Relaxed structures from a DFT study of a vacancy of O at the 180° domain wall on (100) in tetragonal PbTiO3

They can include metastable forms and reference structures, such as a clean host or a free molecule. Learned potentials proposed many of the starting structures, and made any amorphous part.

The defect with the wall at one place (O107Pb36Ti36, charge +2), relaxed in r2SCAN+rVV10:
179
Lattice="8.2658 0 0 0 7.8106 0 0.0004 0.0001 35.1343" pbc="T T T"
Pb 4.084 0.184 0.028
Pb 8.218 0.183 0.028
O 2.064 1.878 -0.001
O 6.196 1.881 -0.002
Pb 4.089 4.089 0.026
Pb 8.211 4.088 0.03
O 2.066 5.787 -0.002
O 6.196 5.783 -0.002
O 0.088 1.931 1.913
O 4.222 1.931 1.917
Ti 1.897 2.012 1.946
Ti 6.033 2.01 1.946
O 0.09 5.837 1.911
O 4.221 5.836 1.915
Ti 1.899 5.917 1.938
Ti 6.031 5.917 1.949
O 2.165 3.888 1.955
O 6.299 3.889 1.954
O 2.166 7.794 1.956
O 6.297 7.795 1.954
Pb 3.788 0.039 3.9
Pb 7.915 0.031 3.904
O 2.195 1.935 3.902
O 6.328 1.934 3.901
Pb 3.787 3.933 3.9
Pb 7.914 3.939 3.904
O 2.194 5.839 3.896
O 6.33 5.84 3.899
O 0.102 1.944 5.849
O 4.239 1.943 5.85
Ti 1.872 1.956 5.845
Ti 6.013 1.956 5.844
O 0.106 5.849 5.844
O 4.234 5.849 5.843
Ti 1.878 5.862 5.819
Ti 6.005 5.861 5.849
O 2.201 3.897 5.855
O 6.329 3.898 5.852
O 2.201 7.804 5.854
O 6.329 7.803 5.853
Pb 3.798 0.012 7.776
O 2.207 1.943 7.81
O 6.322 1.944 7.809
Pb 3.798 3.89 7.776
Pb 7.912 3.914 7.791
O 2.207 5.849 7.784
O 6.324 5.849 7.804
Pb 7.912 7.798 7.79
Ti 1.865 1.946 9.742
Ti 6.053 1.946 9.749
O 0.113 5.849 9.719
Ti 1.878 5.851 9.666
O 0.101 1.944 9.754
O 4.262 1.944 9.813
O 2.216 3.892 9.758
O 6.332 3.898 9.772
O 4.242 5.85 9.764
Ti 6.01 5.851 9.761
O 2.215 7.807 9.759
O 6.332 7.801 9.772
Pb 3.85 0.078 11.638
Pb 3.849 3.81 11.637
O 2.228 1.944 11.736
O 6.36 1.943 11.713
Pb 7.906 3.909 11.733
O 2.17 5.847 11.651
O 6.329 5.848 11.731
Pb 7.906 7.789 11.733
Ti 1.978 5.849 13.428
O 0.13 1.942 13.672
Ti 1.898 1.943 13.691
O 4.271 1.942 13.658
Ti 6.059 1.942 13.677
O 6.33 3.908 13.651
Ti 5.955 5.848 13.691
O 6.33 7.786 13.652
O 2.224 3.941 13.77
O 0.217 5.847 13.757
O 4.167 5.847 13.76
O 2.224 7.754 13.766
Pb 3.918 0.125 15.648
O 2.271 1.939 15.6
O 6.309 1.939 15.602
Pb 3.919 3.76 15.645
Pb 7.962 3.948 15.641
O 6.318 5.844 15.602
Pb 7.962 7.751 15.644
O 2.189 3.941 17.405
O 4.144 5.843 17.443
O 2.188 7.746 17.407
O 0.106 1.938 17.534
O 4.248 1.937 17.531
O 6.307 3.904 17.535
O 0.185 5.841 17.456
O 6.308 7.783 17.535
Ti 1.877 1.946 17.562
Ti 6.041 1.947 17.579
Ti 5.934 5.851 17.558
Ti 1.954 5.848 17.79
O 2.175 1.932 19.464
O 6.313 1.928 19.489
Pb 7.874 3.935 19.545
O 6.282 5.837 19.469
Pb 7.872 7.803 19.547
O 2.117 5.828 19.561
Pb 3.828 0.096 19.675
Pb 3.824 3.839 19.686
O 4.191 1.927 21.4
O 2.103 3.875 21.438
O 6.216 3.883 21.411
O 2.103 7.793 21.434
O 6.211 7.786 21.415
O 0.013 1.928 21.47
Ti 1.818 1.978 21.515
Ti 6.033 1.981 21.515
O 0.029 5.832 21.494
O 4.168 5.825 21.453
Ti 5.982 5.886 21.503
Ti 1.837 5.888 21.57
O 1.937 1.901 23.415
O 6.063 1.911 23.413
O 1.943 5.811 23.441
O 6.064 5.804 23.417
Pb 0.044 0.095 23.539
Pb 4.191 0.105 23.528
Pb 0.028 4.008 23.53
Pb 4.191 4.01 23.529
O 3.955 1.935 25.328
O 8.083 1.937 25.327
O 3.958 5.843 25.335
O 8.085 5.842 25.327
O 6 7.799 25.345
Ti 2.153 1.988 25.397
Ti 6.282 1.986 25.409
O 1.868 3.892 25.358
O 6.001 3.891 25.352
Ti 2.156 5.891 25.42
Ti 6.282 5.892 25.401
O 1.865 7.796 25.359
O 1.864 1.937 27.318
O 6.001 1.936 27.319
O 1.866 5.842 27.325
O 6 5.845 27.318
Pb 0.278 0.026 27.399
Pb 4.409 0.021 27.402
Pb 0.277 3.922 27.399
Pb 4.409 3.929 27.402
O 3.974 1.941 29.268
O 8.106 1.941 29.27
Ti 2.199 1.96 29.308
Ti 6.332 1.961 29.311
O 1.879 3.896 29.261
O 6.012 3.897 29.259
O 3.973 5.846 29.27
O 8.107 5.846 29.272
Ti 2.198 5.866 29.313
Ti 6.333 5.866 29.308
O 1.879 7.802 29.261
O 6.011 7.802 29.261
O 1.894 1.931 31.224
O 6.027 1.931 31.224
O 1.895 5.836 31.225
O 6.027 5.836 31.224
Pb 0.299 0.038 31.28
Pb 4.432 0.036 31.28
Pb 0.298 3.94 31.281
Pb 4.431 3.943 31.28
O 4.011 1.925 33.202
O 8.144 1.926 33.201
Ti 2.198 2.009 33.206
Ti 6.33 2.007 33.206
O 1.945 3.885 33.159
O 6.075 3.885 33.159
O 4.011 5.831 33.201
O 8.144 5.831 33.202
Ti 2.198 5.913 33.205
Ti 6.331 5.913 33.206
O 1.943 7.79 33.159
O 6.076 7.791 33.159
